Relaxed point defects in Cs3PS4 (Pnma)

Each is one defect in a periodic cell, named by the atoms that it adds and removes. Nearby atoms may have rearranged, and its site needn't be the most stable one. Unless it was free, the lattice is the bulk crystal's, which may come from another functional.

One S vacancy (Cs24P8S31, charge +2), loosely relaxed in r2SCAN:
63
Lattice="9.6967 0 9.5738 -9.6967 0 9.5738 0 -11.7676 9.5738" pbc="T T T"
S -1.661 -1.289 4.303
Cs -5.192 -0.522 6.813
Cs 4.573 -0.522 6.859
S -2.699 -2.944 7.002
S 2.129 -2.87 7.352
Cs -0.273 -5.367 7.505
Cs -0.391 -0.46 7.588
S -0.161 -8.823 9.068
S -3.017 -7.118 9.142
P 2.154 -2.889 9.398
P -2.08 -8.819 9.805
S 3.074 -4.603 10.053
S 0.232 -2.864 10.12
S -6.609 -1.297 10.052
S 3.13 -1.223 10.082
Cs -3.3 -3.054 10.435
Cs 6.398 -2.849 10.439
Cs 0.137 -11.484 11.394
Cs 0.131 -6.167 11.405
S -2.048 -8.828 11.847
Cs 5.215 -6.228 12.282
Cs -4.504 -6.344 12.413
Cs -8.1 -3.132 13.419
Cs 1.6 -2.767 13.416
S -4.565 -2.952 13.787
S 5.134 -2.936 13.785
S 7.972 -4.668 13.887
S -1.672 -4.617 13.896
S -1.716 -1.237 13.876
P -7.028 -8.821 14.19
P 7.048 -2.959 14.53
P -2.651 -2.935 14.533
S 1.653 -10.509 14.586
S 1.673 -7.127 14.596
P 2.615 -8.824 14.662
S -7.956 -7.12 14.841
S -5.109 -8.826 14.909
S 4.556 -8.83 14.856
Cs -1.786 -8.807 15.403
Cs -5.188 -5.36 16.394
Cs 4.582 -5.36 16.427
S -2.702 -2.937 16.578
S 2.126 -3.013 16.921
Cs -0.28 -0.512 17.067
Cs -0.386 -5.421 17.173
Cs -6.452 -8.818 18.068
Cs 3.543 -8.8 18.541
S -0.313 -8.828 18.602
S -3.209 -10.499 18.657
S 6.665 -10.505 18.699
S -3.197 -7.141 18.669
P 2.155 -3.001 18.966
P -2.242 -8.826 19.329
S 3.12 -4.676 19.643
S 0.234 -3.021 19.693
Cs 0.289 -11.255 21.141
Cs 0.28 -6.399 21.141
S -2.236 -8.832 21.382
S 2.708 -8.827 21.728
Cs -4.475 -11.434 21.853
Cs 5.2 -11.309 21.983
S 1.729 -10.51 24.426
Cs -1.377 -8.809 24.845

One S vacancy (Cs24P8S31, charge -2), relaxed in r2SCAN:
63
Lattice="9.6967 0 9.5738 -9.6967 0 9.5738 0 -11.7676 9.5738" pbc="T T T"
Cs 0.603 -2.666 4.202
S -1.475 -0.046 4.582
Cs -4.83 -0.496 6.585
Cs 4.552 -0.488 6.879
S -2.647 -3.114 6.969
S 2.12 -2.847 7.355
Cs -0.218 -5.42 7.589
Cs -0.478 -0.436 7.681
S -0.279 -8.732 8.906
S -3.097 -6.947 9.052
P 2.205 -2.972 9.397
P -2.183 -8.67 9.673
S 3.108 -4.745 9.899
S 3.266 -1.386 10.128
S -6.506 -1.344 10.059
S 0.319 -2.944 10.198
Cs -3.322 -3.082 10.364
Cs 6.38 -3.338 10.511
Cs 0.199 -11.272 11.397
Cs 0.358 -6.356 11.517
S -2.142 -8.692 11.697
S 2.59 -9.002 12.152
Cs 4.937 -6.57 12.416
Cs -4.564 -6.281 12.373
Cs 1.66 -3.147 13.486
S 5.108 -3.136 13.732
S -4.57 -2.875 13.794
S -1.74 -4.637 13.877
S -1.648 -1.267 13.886
P -6.931 -8.823 14.217
S 7.654 -5.414 14.155
P 2.409 -8.837 14.257
P 7.102 -3.363 14.434
P -2.658 -2.928 14.524
S 1.832 -6.824 14.616
S -5.01 -8.774 14.924
S -7.929 -7.164 14.866
S 4.4 -8.995 15.006
Cs -1.369 -8.685 15.113
Cs 7.931 -8.711 15.284
Cs -5.156 -5.386 16.3
Cs 4.576 -5.419 16.267
S -2.681 -2.934 16.58
S 2.129 -2.885 16.899
Cs -0.261 -5.449 17.104
Cs -0.304 -0.42 17.096
Cs -6.412 -8.868 18.22
Cs 3.354 -8.514 18.334
S 6.519 -10.326 18.559
S -0.253 -8.815 18.606
S -3.202 -10.419 18.712
S -3.093 -7.06 18.785
P 2.187 -2.976 18.939
P -2.163 -8.79 19.374
S 3.089 -4.734 19.498
S 0.268 -2.967 19.698
Cs 0.452 -11.328 21.213
Cs 0.326 -6.331 21.274
S -2.062 -8.863 21.411
S 2.793 -8.838 21.741
Cs -4.509 -11.306 21.921
Cs 5.411 -11.343 21.922
S 1.845 -10.522 24.457

One S vacancy (Cs24P8S31, charge +1, atomic moments summing to 0.5 μB), relaxed in r2SCAN:
63
Lattice="9.6967 0 9.5738 -9.6967 0 9.5738 0 -11.7676 9.5738" pbc="T T T"
S -1.695 -1.312 4.284
Cs -5.167 -0.509 6.792
Cs 4.526 -0.484 6.849
S -2.715 -2.964 6.997
S 2.122 -2.912 7.361
Cs -0.292 -5.393 7.527
Cs -0.377 -0.466 7.568
S -0.173 -8.824 9.058
S -3.032 -7.12 9.13
P 2.16 -2.93 9.406
P -2.098 -8.819 9.788
S 3.096 -4.639 10.046
S 0.241 -2.908 10.137
S -6.582 -1.268 10.055
S 3.132 -1.264 10.087
Cs 6.393 -2.975 10.465
Cs -3.304 -2.943 10.463
Cs 0.228 -11.411 11.5
Cs 0.215 -6.238 11.5
S -2.072 -8.827 11.832
Cs -4.508 -6.336 12.367
Cs 5.12 -6.347 12.387
Cs -8.13 -3.06 13.448
Cs 1.566 -2.849 13.448
S 5.104 -2.956 13.786
S -4.594 -2.926 13.789
S 7.942 -4.688 13.881
S -1.711 -4.595 13.874
S -1.74 -1.218 13.871
P -6.994 -8.821 14.163
P 2.731 -8.82 14.314
P 7.018 -2.978 14.526
P -2.678 -2.914 14.529
S 1.724 -10.535 14.674
S 1.737 -7.096 14.669
S -7.933 -7.126 14.821
S -5.069 -8.828 14.876
S 4.634 -8.829 15.022
Cs -1.621 -8.811 15.291
Cs -5.158 -5.37 16.367
Cs 4.535 -5.395 16.416
S -2.715 -2.915 16.574
S 2.12 -2.967 16.934
Cs -0.368 -5.416 17.147
Cs -0.301 -0.483 17.096
Cs -6.438 -8.811 18.041
Cs 3.417 -8.802 18.385
S -0.337 -8.829 18.59
S -3.224 -10.505 18.701
S 6.649 -10.501 18.688
S -3.209 -7.128 18.711
P 2.161 -2.963 18.978
P -2.251 -8.823 19.345
S 3.118 -4.645 19.646
S 0.243 -2.975 19.712
Cs 0.3 -11.269 21.142
Cs 0.291 -6.387 21.141
S -2.193 -8.829 21.394
S 2.725 -8.829 21.697
Cs 5.2 -11.319 21.933
Cs -4.566 -11.313 21.962
S 1.748 -10.501 24.408
Cs -1.469 -8.809 24.86

One S vacancy (Cs24P8S31, charge -1, atomic moments summing to 0.5 μB), loosely relaxed in r2SCAN:
63
Lattice="9.6967 0 9.5738 -9.6967 0 9.5738 0 -11.7676 9.5738" pbc="T T T"
Cs 1.364 -3.035 3.918
S -1.543 -0.917 4.455
P -2.614 -2.902 4.972
Cs -5.165 -0.464 6.8
Cs 4.556 -0.466 6.875
S -2.731 -2.931 7.073
S 2.142 -2.9 7.353
Cs -0.32 -5.36 7.53
Cs -0.402 -0.499 7.651
S -0.279 -8.774 8.92
S -3.097 -7.008 9.108
P 2.218 -2.98 9.399
P -2.171 -8.734 9.708
S 3.136 -4.723 9.968
S 3.232 -1.354 10.105
S -6.571 -1.335 10.093
S 0.316 -2.955 10.171
Cs -3.292 -3.018 10.498
Cs 6.438 -3.258 10.605
Cs 0.238 -11.341 11.424
Cs 0.341 -6.366 11.513
S -2.11 -8.768 11.748
S 2.618 -8.953 12.148
Cs -4.556 -6.334 12.379
Cs 5.042 -6.473 12.513
Cs 1.613 -3.13 13.47
S -1.786 -4.635 13.845
S -4.632 -2.892 13.815
S 5.086 -2.867 13.808
S 7.923 -4.822 13.941
S -1.716 -1.269 13.852
P -6.974 -8.8 14.198
P 2.453 -8.856 14.255
P -2.701 -2.935 14.519
S 1.791 -6.888 14.672
S -7.91 -7.08 14.793
S 4.45 -8.944 14.997
S -5.063 -8.822 14.952
Cs -1.409 -8.973 15.113
Cs 8.044 -8.628 15.226
Cs -5.135 -5.41 16.342
Cs 4.58 -5.346 16.29
S -2.703 -2.94 16.569
S 2.107 -2.929 16.919
Cs -0.317 -5.457 17.067
Cs -0.351 -0.444 17.077
Cs -6.418 -8.729 18.281
Cs 3.362 -8.547 18.309
S -0.266 -8.84 18.538
S -3.193 -10.435 18.639
S 6.527 -10.39 18.619
S -3.096 -7.064 18.774
P 2.154 -2.987 18.96
P -2.17 -8.806 19.325
S 3.098 -4.706 19.56
S 0.232 -2.997 19.684
Cs 0.423 -11.331 21.194
Cs 0.291 -6.379 21.159
S -2.075 -8.881 21.366
S 2.782 -8.853 21.724
Cs -4.522 -11.276 21.903
Cs 5.308 -11.346 21.949
S 1.714 -10.44 24.46

One Cs vacancy (Cs23P8S32, charge -1), relaxed in r2SCAN:
63
Lattice="9.6967 0 9.5738 -9.6967 0 9.5738 0 -11.7676 9.5738" pbc="T T T"
S -1.744 -1.173 4.379
Cs -5.087 -0.495 6.829
Cs 4.464 -0.453 6.786
S -2.681 -3.036 6.976
Cs -0.489 -5.72 7.319
S 2.066 -3.061 7.344
Cs -0.311 -0.501 7.62
S -0.353 -8.826 9.054
S -3.211 -7.118 9.239
P 2.145 -2.998 9.387
P -2.247 -8.827 9.835
S 3.081 -1.273 9.993
S 3.153 -4.64 10.082
S 0.241 -3.006 10.146
S -6.531 -1.262 10.089
Cs -3.283 -3.006 10.465
Cs 6.413 -2.899 10.467
Cs 0.299 -11.285 11.535
Cs 0.292 -6.367 11.533
S -2.142 -8.828 11.881
S 2.707 -8.825 12.122
Cs 5.216 -6.399 12.379
Cs -4.543 -6.32 12.404
Cs 1.564 -3.027 13.445
Cs -8.137 -2.877 13.447
S 8.008 -4.521 13.722
S -1.68 -1.374 13.715
S -4.593 -2.949 13.792
S 5.103 -2.929 13.793
S -1.756 -4.721 13.958
P -6.856 -8.824 14.189
P 2.641 -8.821 14.172
P -2.666 -2.972 14.508
P 7.031 -2.914 14.508
S 1.652 -10.507 14.804
S -7.761 -7.117 14.839
S 1.661 -7.125 14.793
S -4.937 -8.827 14.921
S 4.529 -8.831 14.945
Cs -1.512 -8.811 15.298
Cs -5.079 -5.388 16.405
Cs 4.476 -5.425 16.361
S -2.684 -2.842 16.549
S 2.065 -2.821 16.918
Cs -0.492 -0.169 16.895
Cs -0.308 -5.378 17.195
Cs -6.44 -8.815 18.179
Cs 3.31 -8.815 18.272
S -3.115 -10.499 18.646
S -0.23 -8.824 18.587
S -3.104 -7.135 18.656
S 6.467 -10.524 18.806
P 2.147 -2.894 18.96
P -2.15 -8.822 19.328
S 3.069 -4.628 19.559
S 0.242 -2.877 19.717
Cs 0.366 -11.241 21.25
Cs 0.357 -6.413 21.253
S -2.112 -8.829 21.358
S 2.828 -8.828 21.711
Cs -4.476 -11.254 21.951
Cs 5.163 -11.336 21.978
S 1.923 -10.518 24.425

One P vacancy (Cs24P7S32, charge -5), relaxed in r2SCAN:
63
Lattice="9.6967 0 9.5738 -9.6967 0 9.5738 0 -11.7676 9.5738" pbc="T T T"
Cs 1.512 -2.773 4.019
S -1.814 -1.271 4.346
Cs -5.115 -0.41 6.808
Cs 4.597 -0.354 6.869
S -2.748 -2.952 7.061
S 2.128 -3.026 7.423
Cs -0.349 -0.475 7.533
Cs -0.404 -5.468 7.594
S -0.366 -8.823 8.923
S -3.149 -7.08 9.231
P 2.179 -3.077 9.448
P -2.224 -8.815 9.772
S 3.066 -4.816 10.045
S -6.619 -1.093 10.064
S -6.505 -4.446 10.158
S 0.253 -2.979 10.185
S 3.211 -1.465 10.176
Cs 6.342 -3.487 10.644
Cs -3.352 -2.429 10.635
Cs 0.315 -11.314 11.567
S 2.349 -8.829 11.586
Cs 0.309 -6.336 11.57
S -2.145 -8.823 11.824
Cs -4.501 -6.327 12.306
Cs 4.613 -6.777 12.749
Cs 1.511 -3.114 13.596
S -1.816 -4.617 13.924
S 7.904 -4.635 13.914
S 5.025 -2.959 13.876
S -4.671 -2.927 13.869
S -1.788 -1.256 13.902
P -6.922 -8.822 14.119
Cs 0.057 -8.828 14.391
P -2.75 -2.939 14.573
P 6.946 -2.947 14.578
S 1.792 -11.528 14.811
S -5.004 -8.829 14.811
S -7.842 -7.106 14.786
S 1.788 -6.123 14.806
S 5.326 -8.827 15.241
Cs -5.101 -5.467 16.375
Cs 4.596 -5.528 16.444
S -2.748 -2.928 16.63
Cs 2.795 -8.826 17.007
S 2.122 -2.843 16.997
Cs -0.344 -5.401 17.107
Cs -0.422 -0.404 17.166
Cs -6.463 -8.801 18.173
S -0.318 -8.823 18.536
S -3.198 -10.509 18.773
S 6.524 -10.534 18.796
S -3.181 -7.11 18.796
P 2.174 -2.815 19.023
P -2.204 -8.82 19.366
S 0.248 -2.903 19.759
Cs 0.362 -11.34 21.123
Cs 0.355 -6.314 21.122
S -2.074 -8.832 21.392
S 2.728 -8.829 21.652
Cs 5.205 -11.325 21.878
Cs -5.075 -10.878 22.325
S 1.837 -10.525 24.371
Cs -1.3 -8.801 24.696

One P vacancy (Cs24P7S32, charge -4, atomic moments summing to 0.6 μB), relaxed in r2SCAN:
63
Lattice="9.6967 0 9.5738 -9.6967 0 9.5738 0 -11.7676 9.5738" pbc="T T T"
Cs 1.542 -2.744 3.984
S -1.806 -1.272 4.327
Cs -5.133 -0.426 6.795
Cs 4.611 -0.359 6.867
S -2.732 -2.94 7.052
S 2.138 -2.985 7.405
Cs -0.343 -0.453 7.501
Cs -0.364 -5.442 7.579
S -0.283 -8.824 8.98
S -3.088 -7.091 9.2
P 2.174 -3.041 9.434
P -2.173 -8.818 9.775
S 3.056 -4.783 10.037
S -6.632 -1.118 10.055
S -6.511 -4.472 10.153
S 0.246 -2.947 10.16
S 3.204 -1.432 10.164
Cs 6.352 -3.422 10.622
Cs -3.342 -2.489 10.617
Cs 0.25 -11.362 11.565
Cs 0.255 -6.293 11.573
S 2.3 -8.838 11.715
S -2.141 -8.822 11.826
Cs -4.512 -6.342 12.297
Cs 4.718 -6.726 12.729
Cs 1.537 -3.14 13.563
S -1.811 -4.621 13.905
S 7.916 -4.635 13.909
S 5.036 -2.963 13.869
S -4.661 -2.924 13.864
S -1.776 -1.26 13.898
P -6.944 -8.821 14.14
Cs -0.22 -8.822 14.579
P -2.738 -2.939 14.567
P 6.958 -2.949 14.571
S 1.806 -11.386 14.722
S 1.804 -6.255 14.729
S -7.867 -7.106 14.802
S -5.031 -8.829 14.854
S 5.286 -8.834 15.214
Cs -5.119 -5.454 16.366
Cs 4.606 -5.522 16.446
S -2.732 -2.941 16.622
S 2.133 -2.886 16.98
Cs 2.808 -8.823 17.085
Cs -0.339 -5.424 17.081
Cs -0.381 -0.429 17.149
Cs -6.44 -8.808 18.223
S -0.351 -8.824 18.53
S -3.226 -10.515 18.792
S 6.591 -10.531 18.769
S -3.214 -7.115 18.808
P 2.17 -2.847 19.01
P -2.23 -8.821 19.375
S 0.241 -2.932 19.736
Cs 0.351 -11.329 21.135
Cs 0.347 -6.323 21.132
S -2.084 -8.829 21.402
S 2.724 -8.828 21.673
Cs 5.194 -11.309 21.872
Cs -4.959 -10.931 22.297
S 1.809 -10.519 24.389
Cs -1.325 -8.797 24.767

One interstitial S atom (Cs24P8S33, charge -2), relaxed in r2SCAN:
65
Lattice="9.6967 0 9.5738 -9.6967 0 9.5738 0 -11.7676 9.5738" pbc="T T T"
S -1.666 -1.468 4.158
Cs 4.518 -0.558 6.788
S -2.674 -2.963 6.96
S 2.274 -3.191 7.352
Cs -4.774 -0.3 7.408
Cs -0.252 -0.626 7.53
Cs -0.388 -5.446 7.577
S -0.473 -8.864 8.98
S -3.305 -7.159 9.205
P 2.258 -3.156 9.401
S -2.531 -0.456 9.72
P -2.354 -8.862 9.805
S 3.203 -1.45 10.049
S 3.209 -4.838 10.077
S 0.355 -3.111 10.11
S -6.546 -1.384 10.447
Cs -3.186 -3.364 10.57
Cs 6.465 -2.914 10.561
Cs 0.344 -6.406 11.612
Cs 0.324 -11.335 11.657
S -2.199 -8.867 11.844
S 2.771 -8.931 12.126
Cs 5.123 -6.366 12.412
Cs -4.614 -6.405 12.507
Cs 1.623 -2.722 13.428
Cs -8.059 -3.094 13.479
S 5.102 -3.026 13.801
S 7.946 -4.82 13.916
S -4.513 -3.029 13.91
S -1.638 -4.683 13.97
S -1.623 -1.314 14.022
P 2.747 -8.857 14.166
P 7.029 -3.082 14.517
P -2.601 -2.992 14.644
S -7.942 -7.109 14.817
S 1.844 -7.112 14.756
S 1.732 -10.474 14.904
S -5.193 -8.934 14.94
S 4.642 -8.872 14.951
Cs -1.418 -8.719 15.199
Cs 4.523 -5.34 16.408
Cs -4.835 -5.638 16.588
S -2.648 -2.992 16.684
Cs 0.01 -5.239 17.044
S 2.305 -2.658 17.064
Cs -0.402 -0.445 17.198
S -3.552 -8.813 17.94
Cs -6.872 -8.727 18.068
Cs 3.177 -8.792 18.201
S -0.273 -8.516 18.459
S 6.36 -10.545 18.782
P 2.193 -2.907 19.095
P -2.151 -8.074 19.197
S -2.438 -6.046 19.212
S 3.05 -4.715 19.581
S 0.243 -2.926 19.727
Cs 0.117 -11.316 20.938
S -2.251 -8.71 21.139
Cs 0.369 -6.322 21.184
S 2.681 -8.878 21.692
Cs -4.302 -11.404 21.843
Cs 5.09 -11.407 22.081
P 2.617 -8.86 23.732
S 1.562 -10.479 24.401
Cs -1.554 -8.688 24.577

One interstitial S atom (Cs24P8S33, charge -1, atomic moments summing to 0.6 μB), loosely relaxed in r2SCAN:
65
Lattice="9.6967 0 9.5738 -9.6967 0 9.5738 0 -11.7676 9.5738" pbc="T T T"
S -1.681 -1.404 4.223
Cs 4.522 -0.529 6.808
S -2.659 -3.018 6.983
Cs -4.959 -0.416 7.054
S 2.232 -3.128 7.357
Cs -0.181 -0.617 7.429
Cs -0.347 -5.472 7.573
S -0.394 -8.863 9.021
S -3.219 -7.14 9.178
P 2.222 -3.097 9.406
S -2.615 -0.074 9.552
P -2.294 -8.852 9.805
S 3.157 -4.789 10.076
S 0.302 -3.071 10.111
S 3.174 -1.411 10.071
S -6.568 -1.28 10.246
Cs -3.259 -3.113 10.529
Cs 6.473 -3.031 10.56
Cs 0.31 -11.316 11.638
Cs 0.315 -6.399 11.617
S -2.183 -8.861 11.846
S 2.748 -8.883 12.136
Cs -4.56 -6.367 12.427
Cs 5.119 -6.378 12.438
Cs 1.604 -2.841 13.438
Cs -8.054 -3.02 13.453
S 5.108 -3.001 13.835
S 7.962 -4.763 13.883
S -1.678 -4.674 13.942
S -4.542 -2.985 13.864
S -1.66 -1.302 13.941
P -7.025 -8.846 14.2
P 2.718 -8.84 14.179
P 7.041 -3.052 14.528
P -2.627 -2.977 14.599
S 1.792 -7.121 14.799
S 1.722 -10.483 14.882
S -5.115 -8.882 14.948
S 4.62 -8.861 14.95
S -7.925 -7.115 14.851
Cs -1.484 -8.762 15.29
Cs 4.519 -5.395 16.413
Cs -4.968 -5.564 16.5
S -2.673 -2.974 16.642
S 2.228 -2.783 16.988
Cs -0.08 -5.303 17.068
Cs -0.375 -0.46 17.173
Cs -6.761 -8.739 18.108
Cs 3.252 -8.802 18.247
S -3.456 -9.362 18.275
S -0.229 -8.596 18.568
S 6.432 -10.531 18.741
P 2.191 -2.901 19.032
S -2.633 -6.313 19.089
P -2.104 -8.269 19.334
S 3.113 -4.64 19.616
S 0.257 -2.927 19.716
Cs 0.223 -11.316 21.01
Cs 0.401 -6.285 21.198
S -2.113 -8.704 21.325
S 2.693 -8.866 21.733
Cs -4.42 -11.29 21.892
Cs 5.122 -11.379 22.015
S 1.682 -10.502 24.458
Cs -1.53 -8.763 24.733

One interstitial Cs atom (Cs25P8S32, charge +1), loosely relaxed in r2SCAN:
65
Lattice="9.6967 0 9.5738 -9.6967 0 9.5738 0 -11.7676 9.5738" pbc="T T T"
S -1.766 -1.185 4.302
Cs -5.221 -0.554 6.551
Cs 4.483 -0.564 6.84
S -2.819 -2.857 6.969
Cs -0.788 -5.351 7.475
S 2.281 -3.426 7.524
Cs -0.079 -0.674 7.53
Cs 2.413 -6.844 8.468
S -0.314 -8.776 9.048
S -3.266 -7.226 9.13
P 2.203 -3.009 9.534
P -2.233 -8.859 9.794
S 3.013 -1.169 9.904
S -6.548 -1.337 10.119
S 0.254 -3.08 10.161
Cs -3.275 -2.837 10.461
Cs 6.465 -2.725 10.5
S 3.263 -4.403 10.581
Cs 0.295 -11.308 11.588
S -2.173 -8.845 11.838
Cs 0.259 -6.389 11.769
S 2.749 -8.813 12.151
Cs 5.317 -6.415 12.35
Cs -4.522 -6.339 12.324
Cs -8.091 -2.994 13.488
Cs 1.542 -2.983 13.514
S 5.101 -2.969 13.708
S 7.999 -4.549 13.848
S -4.5 -2.889 13.823
S -1.599 -1.244 13.9
S -1.691 -4.631 13.986
P 2.687 -8.884 14.201
P -7.134 -8.773 14.253
P 6.991 -2.894 14.496
P -2.585 -2.887 14.582
S -8.164 -7.062 14.747
S 1.783 -10.631 14.769
S 1.662 -7.269 14.916
S 4.59 -8.849 14.961
S -5.298 -8.749 15.18
Cs -1.567 -9.092 15.314
Cs 8.089 -8.954 15.276
Cs -4.61 -5.444 16.147
Cs 4.467 -5.438 16.342
S -2.607 -2.829 16.629
S 2.116 -2.957 16.957
Cs -0.314 -5.474 17.201
Cs -0.257 -0.435 17.213
Cs 3.276 -8.929 18.258
S -3.266 -7.598 18.527
S -0.199 -8.886 18.577
S 6.581 -10.588 18.721
Cs -5.924 -9.97 18.715
S -2.769 -10.955 18.827
P 2.175 -3.004 18.999
P -2.091 -9.076 19.329
S 3.141 -4.691 19.613
S 0.272 -2.98 19.756
Cs 0.317 -6.391 21.118
Cs 0.367 -11.344 21.168
S -2.089 -8.902 21.361
S 2.757 -8.804 21.794
Cs 5.102 -11.262 21.923
Cs -4.462 -11.351 22.114
S 1.593 -10.464 24.443

S in place of one Cs atom (Cs23P8S33, charge +1), loosely relaxed in r2SCAN:
64
Lattice="9.6967 0 9.5738 -9.6967 0 9.5738 0 -11.7676 9.5738" pbc="T T T"
Cs 1.358 -2.078 3.681
S -1.915 -1.047 4.487
Cs 4.584 -0.378 6.83
Cs -5.15 -0.596 6.852
S -2.803 -3.107 6.965
Cs -0.259 -5.339 7.31
S 2.146 -2.834 7.325
Cs -0.494 -0.6 7.685
S -0.099 -8.632 8.738
P 2.206 -2.87 9.367
P -1.871 -8.798 9.64
S -2.924 -7.09 9.743
S 3.18 -4.557 10.009
S -6.472 -1.603 10.047
S 3.154 -1.189 10.042
S 0.298 -2.902 10.135
Cs -3.263 -3.215 10.471
Cs 6.54 -2.864 10.468
Cs 0.352 -6.101 11.51
S -1.417 -9.079 11.793
S 0.189 -10.341 11.992
S 1.997 -9.367 12.156
Cs 5.245 -6.222 12.24
Cs -4.732 -6.225 12.665
Cs 1.518 -2.613 13.517
S 8.051 -4.379 13.679
S 5.053 -2.934 13.735
S -1.705 -4.419 13.806
S -4.605 -2.794 13.836
S -1.76 -1.038 13.953
P 2.322 -8.969 14.325
S 4.327 -8.836 14.398
P 6.957 -2.863 14.504
P -2.675 -2.773 14.543
S 1.419 -7.232 14.734
S -5.026 -8.978 14.867
S -7.927 -7.394 14.949
S 1.608 -10.553 15.291
Cs -1.682 -9.109 15.429
Cs 4.486 -5.535 16.168
Cs -5.167 -5.274 16.418
S -2.663 -2.825 16.59
S 2.145 -3.138 16.867
Cs -0.466 -5.458 17.054
Cs -0.033 -0.511 17.592
Cs -6.323 -8.831 18.111
Cs 3.195 -8.682 18.299
S -3.174 -10.476 18.65
S 6.743 -10.372 18.61
S -0.31 -8.776 18.618
S -3.207 -7.122 18.662
P 2.262 -3.257 18.908
P -2.23 -8.79 19.331
S 3.244 -4.992 19.412
S 0.378 -3.294 19.707
Cs 0.291 -11.267 21.055
Cs 0.398 -6.4 21.318
S -2.218 -8.811 21.375
Cs -4.551 -11.412 21.728
S 2.764 -8.887 21.702
Cs 5.209 -11.325 21.846
P 2.742 -9.009 23.741
S 1.847 -10.761 24.309
Cs -1.377 -9.33 24.671

S in place of one Cs atom (Cs23P8S33, charge -1), loosely relaxed in r2SCAN:
64
Lattice="9.6967 0 9.5738 -9.6967 0 9.5738 0 -11.7676 9.5738" pbc="T T T"
Cs 1.43 -1.337 3.435
S -1.905 -1.055 4.368
Cs -5.22 -0.489 6.808
S -2.827 -2.94 6.945
Cs 4.599 -0.579 6.874
Cs -0.409 -5.341 7.294
S 2.089 -2.934 7.327
Cs -0.489 -0.533 7.653
S -0.449 -8.559 8.733
S -3.273 -6.875 9.127
P 2.131 -3.02 9.363
P -2.302 -8.629 9.58
S 3.065 -4.75 9.965
S -6.359 -1.568 9.993
S 0.212 -3.007 10.111
S 3.125 -1.397 10.108
Cs -3.296 -3.379 10.412
Cs 6.45 -3.151 10.493
Cs 0.265 -6.397 11.492
S -2.239 -8.795 11.605
S 1.013 -9.734 11.791
Cs 5.043 -6.436 12.378
S 2.896 -9.514 12.478
Cs -4.58 -6.397 12.49
Cs 1.53 -2.849 13.434
S 7.908 -4.429 13.704
S 5.005 -2.86 13.716
S -4.473 -2.945 13.827
S -1.623 -4.614 13.884
S -1.577 -1.238 14.128
P 2.796 -8.96 14.53
P 6.914 -2.821 14.472
P -2.583 -2.96 14.624
S 1.838 -7.182 14.69
Cs -1.373 -9.1 14.886
S -5.12 -8.956 14.981
S 4.747 -8.874 15.022
S -8.032 -7.385 14.986
S 1.81 -10.409 15.521
Cs 4.525 -5.397 16.193
Cs -5.253 -5.459 16.338
S -2.67 -3.059 16.666
S 2.056 -3.017 16.869
Cs -0.337 -5.542 17.122
Cs -0.25 -0.402 17.663
S 6.403 -10.252 18.401
Cs -6.629 -8.877 18.355
Cs 3.261 -8.585 18.354
S -0.37 -8.816 18.519
S -3.265 -10.422 18.657
S -3.236 -7.058 18.75
P 2.232 -3.16 18.906
P -2.257 -8.766 19.31
S 3.148 -4.932 19.389
S 0.371 -3.125 19.765
Cs 0.317 -11.31 21.075
S -2.139 -8.801 21.361
Cs 0.392 -6.31 21.351
Cs 5.2 -11.293 21.731
Cs -4.146 -11.582 21.796
S 2.693 -8.884 21.765
P 2.668 -8.997 23.813
S 1.74 -10.745 24.35
Cs -1.481 -9.26 24.73

S in place of one Cs atom (Cs23P8S33, charge -3), relaxed in r2SCAN:
64
Lattice="9.6967 0 9.5738 -9.6967 0 9.5738 0 -11.7676 9.5738" pbc="T T T"
Cs 1.562 -2.745 4.026
S -1.79 -1.074 4.54
Cs -1.07 -6.556 6.659
Cs 4.462 -0.406 6.741
Cs -5.013 -0.605 6.927
S -2.569 -3.229 6.953
S 2.083 -3.007 7.467
Cs -0.267 -0.47 7.719
S -0.402 -8.866 9.126
S -3.309 -7.191 9.333
P 2.231 -2.879 9.502
P -2.285 -8.872 9.923
S 3.253 -1.165 9.993
S 3.224 -4.521 10.228
S -6.432 -1.379 10.273
S 0.371 -2.782 10.354
Cs -3.212 -3.057 10.472
Cs 6.457 -2.952 10.463
Cs 0.276 -11.348 11.43
Cs 0.25 -6.309 11.352
S -2.155 -8.841 11.958
S 2.673 -8.831 12.114
Cs -4.577 -6.338 12.481
Cs 5.445 -6.633 12.653
S 8.09 -4.332 13.497
S -1.605 -1.661 13.499
Cs 1.591 -3.231 13.574
S -4.592 -2.989 13.8
S 5.122 -2.96 13.847
S -1.834 -4.918 14.073
P 2.461 -8.798 14.163
P -6.754 -8.811 14.344
P -2.653 -3.088 14.483
P 7.07 -2.897 14.512
S 1.483 -7.048 14.65
S 1.427 -10.494 14.712
S -4.827 -8.777 14.995
S -7.64 -7.091 14.977
S 4.273 -8.829 15.062
Cs -1.533 -8.709 15.269
Cs 4.397 -5.496 16.389
Cs -5.107 -5.287 16.459
S -2.618 -2.775 16.502
S 2.112 -2.805 17.047
Cs -0.234 -5.335 17.239
S -3.043 -10.398 18.238
Cs -6.283 -8.775 18.243
S -3.024 -7.03 18.33
Cs 3.3 -8.941 18.446
S -0.117 -8.75 18.407
S 6.416 -10.581 18.951
P -2.098 -8.741 19.017
P 2.221 -2.968 19.085
S 3.167 -4.728 19.578
S 0.344 -3.021 19.897
S -2.145 -8.804 21.041
Cs 0.305 -6.596 21.457
Cs 0.195 -10.976 21.697
S 2.857 -8.864 21.863
Cs 5.153 -11.358 22.125
Cs -4.224 -11.05 22.177
S -2.018 -9.049 23.929
S 2.107 -10.51 24.661
Cs -0.931 -11.379 25.95
